Relaxed surfaces of NaV3O8 (P21/m)

Miller indices refer to the conventional cell with roughly a = 7.2 Å, b = 3.6 Å, c = 12.1 Å, beta = 107.2°. A slab's termination, or an adsorbate's site, needn't be the most stable one. Unless it was free, the lattice is the bulk crystal's, which may come from another functional.

A (10-1) slab (8 Na, 64 O and 24 V atoms), relaxed in r2SCAN:
96
Lattice="7.1223 0 0 0 12.1006 0 0 0 28.7155" pbc="T T F"
Na 4.464 10.148 7.716
Na 6.265 1.976 7.757
O 0.811 3.447 8.252
O 4.546 3.422 8.255
O 2.724 11.406 8.332
O 6.157 11.543 8.291
O 0.884 5.976 9.05
O 4.463 5.964 9.049
O 0.89 8.618 9.275
O 4.455 8.588 9.267
V 0.891 4.307 9.596
V 4.461 4.279 9.6
O 2.667 1.458 9.88
O 6.238 1.452 9.935
V 2.663 11.873 9.874
V 6.228 11.869 9.89
O 2.677 4.272 10.121
O 6.233 4.298 10.186
V 0.892 7.37 10.247
V 4.451 7.323 10.251
O 0.88 11.604 10.401
O 4.455 11.61 10.425
O 2.675 7.032 10.727
O 6.231 7.041 10.733
O 0.889 2.849 11.116
O 4.458 2.84 11.106
O 6.227 10.347 11.192
O 2.669 10.365 11.213
V 2.671 2.495 11.565
V 6.237 2.542 11.634
O 0.892 5.585 11.681
O 4.454 5.602 11.669
V 0.889 10.155 11.775
V 4.447 10.152 11.792
O 0.894 8.462 11.941
O 4.446 8.463 11.945
V 2.671 5.556 12.232
V 6.238 5.577 12.225
O 2.67 1.239 12.538
O 6.237 1.269 12.585
O 2.683 3.898 12.767
O 6.224 3.917 12.815
O 0.879 10.733 13.284
O 4.458 10.725 13.304
O 6.234 6.491 13.538
O 2.674 6.455 13.557
Na 0.897 7.902 14.287
Na 4.45 7.899 14.3
Na 2.672 11.911 14.415
Na 6.226 11.908 14.428
O 0.889 1.218 15.178
O 4.448 1.255 15.159
O 2.665 9.085 15.411
O 6.243 9.077 15.431
O 0.898 3.793 15.901
O 4.439 3.811 15.948
O 0.885 6.44 16.13
O 4.452 6.471 16.178
V 0.885 2.132 16.491
V 4.451 2.154 16.483
O 2.676 11.347 16.771
O 6.228 11.348 16.775
V 2.675 9.659 16.924
V 6.233 9.655 16.941
O 2.668 2.107 17.046
O 6.231 2.125 17.035
V 0.885 5.168 17.081
V 4.451 5.215 17.15
O 4.453 9.445 17.503
O 0.895 9.464 17.523
O 2.664 4.87 17.61
O 6.234 4.861 17.599
O 0.892 0.669 17.983
O 4.447 0.678 17.988
O 2.668 8.2 18.291
O 6.243 8.206 18.315
V 6.23 0.34 18.469
V 2.672 0.387 18.464
O 0.889 3.412 18.53
O 4.446 3.438 18.595
O 0.884 6.257 18.781
O 4.456 6.251 18.835
V 0.894 7.941 18.826
V 4.459 7.937 18.841
V 2.661 3.431 19.116
V 6.232 3.402 19.119
O 2.667 11.222 19.449
O 6.233 11.192 19.44
O 2.66 1.746 19.667
O 6.238 1.734 19.666
O 0.966 8.267 20.424
O 4.398 8.405 20.383
O 2.576 4.287 20.46
O 6.311 4.263 20.463
Na 0.858 5.734 20.958
Na 2.658 9.662 21

A (10-1) slab (4 Na, 32 O and 12 V atoms), relaxed in r2SCAN with the first 16 atoms held:
48
Lattice="3.5612 0 0 0 12.1006 0 0 0 27.9251" pbc="T T F"
V 2.671 5.52 11.438
O 2.671 1.204 11.599
O 2.671 3.837 11.92
O 0.89 10.775 12.569
O 2.671 6.364 12.799
Na 0.89 7.792 13.546
Na 2.671 12.018 13.589
O 0.89 1.346 14.336
O 2.671 9.035 14.565
O 0.89 3.873 15.214
O 0.89 6.506 15.535
V 0.89 2.189 15.697
O 2.671 11.336 15.881
V 2.671 9.639 16.061
O 2.671 2.134 16.248
V 0.89 5.214 16.465
O 0.89 3.593 7.401
O 2.671 11.285 7.645
O 0.89 6.113 8.308
O 0.89 8.755 8.658
V 0.89 4.366 8.752
O 2.671 1.49 9.003
V 2.671 11.824 9.107
O 2.671 4.376 9.329
V 0.89 7.438 9.522
O 0.89 11.646 9.705
O 2.671 7.088 10.025
O 0.89 2.859 10.22
O 2.671 10.339 10.5
V 2.671 2.439 10.599
O 0.89 5.581 10.934
V 0.89 10.172 11.056
O 0.89 8.481 11.283
O 0.89 9.415 16.672
O 2.671 4.883 16.975
O 0.89 0.704 17.151
V 2.671 0.358 17.526
O 2.671 8.298 17.636
O 0.89 3.482 17.927
V 0.89 8.026 18.088
O 0.89 6.355 18.158
V 2.671 3.386 18.436
O 2.671 11.234 18.58
O 2.671 1.739 18.861
O 0.89 8.463 19.715
O 2.671 4.206 19.881
Na 2.671 9.707 20.043
Na 0.89 5.442 20.125

A (100) slab (4 Na, 32 O and 12 V atoms), relaxed in r2SCAN:
48
Lattice="3.5612 0 0 0 12.0865 0 0 0 28.5015" pbc="T T F"
O 0.89 8.373 7.508
O 2.671 10.736 7.895
V 0.89 10.793 8.511
O 0.89 5.953 8.684
V 0.89 7.777 8.971
O 0.89 0.154 9.255
O 0.89 3.35 9.35
Na 2.671 1.674 9.638
O 2.671 7.751 9.559
O 0.89 9.661 9.773
V 0.89 4.816 10.01
O 2.671 5.078 10.501
O 0.89 7.018 11.119
V 2.671 7.289 11.59
O 2.671 2.488 11.846
Na 0.89 10.345 12.015
O 0.89 4.36 12.062
O 2.671 11.95 12.087
O 2.671 8.746 12.25
V 2.671 4.353 12.648
O 2.671 6.152 12.933
V 2.671 1.212 12.976
O 0.89 1.372 13.557
O 2.671 3.797 14.141
O 0.89 10.459 14.361
O 2.671 0.797 14.945
V 0.89 0.958 15.525
O 0.89 8.104 15.569
V 0.89 9.903 15.854
O 0.89 5.51 16.252
O 0.89 2.306 16.415
O 2.671 9.897 16.44
Na 2.671 3.911 16.487
O 0.89 11.768 16.655
V 0.89 6.967 16.912
O 2.671 7.238 17.383
O 0.89 9.179 18
V 2.671 9.44 18.491
O 2.671 4.595 18.728
Na 0.89 0.496 18.864
O 0.89 6.506 18.942
O 2.671 2.016 19.246
O 2.671 10.907 19.152
V 2.671 6.479 19.531
O 2.671 8.303 19.818
V 2.671 3.463 19.99
O 0.89 3.521 20.606
O 2.671 5.883 20.994

A (10-3) slab (6 Na, 48 O and 18 V atoms), relaxed in r2SCAN with the first 32 atoms held:
72
Lattice="3.5612 0 0 0 21.5373 0 0 0 28.544" pbc="T T F"
O 0.89 5.397 11.647
O 2.671 3.246 11.664
V 2.671 1.142 11.767
O 0.89 10.574 12.122
O 2.671 7.957 12.531
V 0.89 17.389 12.886
O 2.671 13.134 13.006
O 0.89 15.285 12.988
V 2.671 14.721 13.124
O 2.671 16.993 13.272
O 2.671 0.912 13.351
O 0.89 3.522 13.526
O 0.89 18.989 13.599
Na 2.671 10.87 13.702
V 2.671 7.458 14.065
O 2.671 5.455 14.168
O 0.89 6.941 14.376
V 0.89 4.938 14.479
Na 0.89 1.526 14.842
O 2.671 14.944 14.945
O 2.671 8.873 15.018
O 0.89 11.483 15.193
O 0.89 16.94 15.272
V 0.89 19.212 15.42
O 0.89 20.799 15.538
O 2.671 18.647 15.556
V 2.671 16.544 15.658
O 0.89 4.438 16.013
O 2.671 1.822 16.422
V 0.89 11.253 16.777
O 2.671 6.998 16.897
O 0.89 9.15 16.879
O 0.89 2.273 7.39
O 2.671 14.518 8.7
V 0.89 1.952 8.917
O 0.89 21.373 8.918
O 2.671 19.32 9.021
O 2.671 1.481 9.342
V 2.671 20.87 9.374
O 0.89 9.892 9.601
O 0.89 3.53 9.729
Na 2.671 16.935 9.897
V 2.671 13.761 10.107
O 2.671 11.761 10.281
O 0.89 13.241 10.327
V 0.89 11.196 10.569
Na 0.89 8.291 11.136
O 2.671 20.969 11.099
O 2.671 15.092 11.22
O 0.89 17.629 11.284
O 0.89 1.445 11.388
V 0.89 3.819 11.524
V 2.671 8.577 17.02
O 2.671 10.951 17.156
O 2.671 16.304 17.259
O 0.89 18.841 17.324
Na 2.671 4.104 17.408
O 0.89 12.964 17.445
V 2.671 1.2 17.975
O 2.671 20.692 18.217
O 0.89 0.635 18.263
V 0.89 20.172 18.437
Na 0.89 16.998 18.647
O 2.671 8.865 18.815
O 2.671 2.504 18.943
O 0.89 10.915 19.202
V 0.89 13.063 19.17
O 0.89 14.613 19.523
V 2.671 10.443 19.627
O 2.671 12.56 19.626
O 0.89 19.415 19.844
O 2.671 10.122 21.154

A (20-1) slab (6 Na, 48 O and 18 V atoms), relaxed in r2SCAN with the first 28 atoms held:
72
Lattice="3.5612 0 0 0 23.07 0 0 0 27.1892" pbc="T T F"
O 0.89 15.137 11.448
O 0.89 17.81 11.528
O 2.671 5.245 12.029
O 2.671 7.919 12.108
V 0.89 19.466 12.318
O 2.671 22.575 12.349
Na 0.89 9.505 12.392
O 2.671 2.637 12.513
V 0.89 16.349 12.493
O 2.671 19.277 12.867
O 2.671 10.997 12.991
O 2.671 16.462 13.035
V 0.89 22.56 12.952
O 2.671 13.587 13.556
O 0.89 20.996 13.634
O 0.89 0.516 14.198
V 2.671 12.022 14.237
O 0.89 18.121 14.154
O 0.89 15.305 14.322
O 0.89 8.876 14.676
V 2.671 18.233 14.696
Na 2.671 2.007 14.797
O 0.89 12.008 14.84
V 2.671 15.117 14.871
O 0.89 3.594 15.081
O 0.89 6.268 15.16
O 2.671 16.772 15.662
O 2.671 19.446 15.741
O 0.89 8.95 7.471
Na 2.671 2.159 7.797
O 0.89 3.597 7.788
O 0.89 6.286 7.897
O 2.671 11.134 8.578
V 0.89 7.979 8.716
V 0.89 4.846 8.849
O 2.671 7.762 9.239
V 0.89 11 9.188
O 2.671 22.71 9.235
O 2.671 4.929 9.369
O 2.671 2.109 9.97
O 0.89 9.521 10.024
O 0.89 12.131 10.351
O 0.89 6.586 10.511
V 2.671 0.479 10.581
O 0.89 3.818 10.688
V 2.671 6.696 11.075
O 0.89 20.423 11.064
O 0.89 0.454 11.183
V 2.671 3.572 11.235
Na 2.671 13.496 11.23
V 0.89 7.941 15.954
O 2.671 11.059 16.006
Na 0.89 21.087 15.959
V 0.89 4.817 16.114
O 2.671 14.16 16.125
O 2.671 7.694 16.501
V 0.89 11.033 16.608
O 2.671 4.927 16.678
O 2.671 22.452 16.838
O 2.671 1.992 17.165
O 0.89 9.404 17.219
O 0.89 6.584 17.82
V 2.671 0.513 18.001
O 0.89 3.751 17.95
O 0.89 11.873 17.954
V 2.671 6.667 18.34
V 2.671 3.534 18.474
O 0.89 0.379 18.611
O 2.671 5.227 19.292
O 2.671 7.915 19.401
Na 0.89 9.353 19.392
O 2.671 2.563 19.718
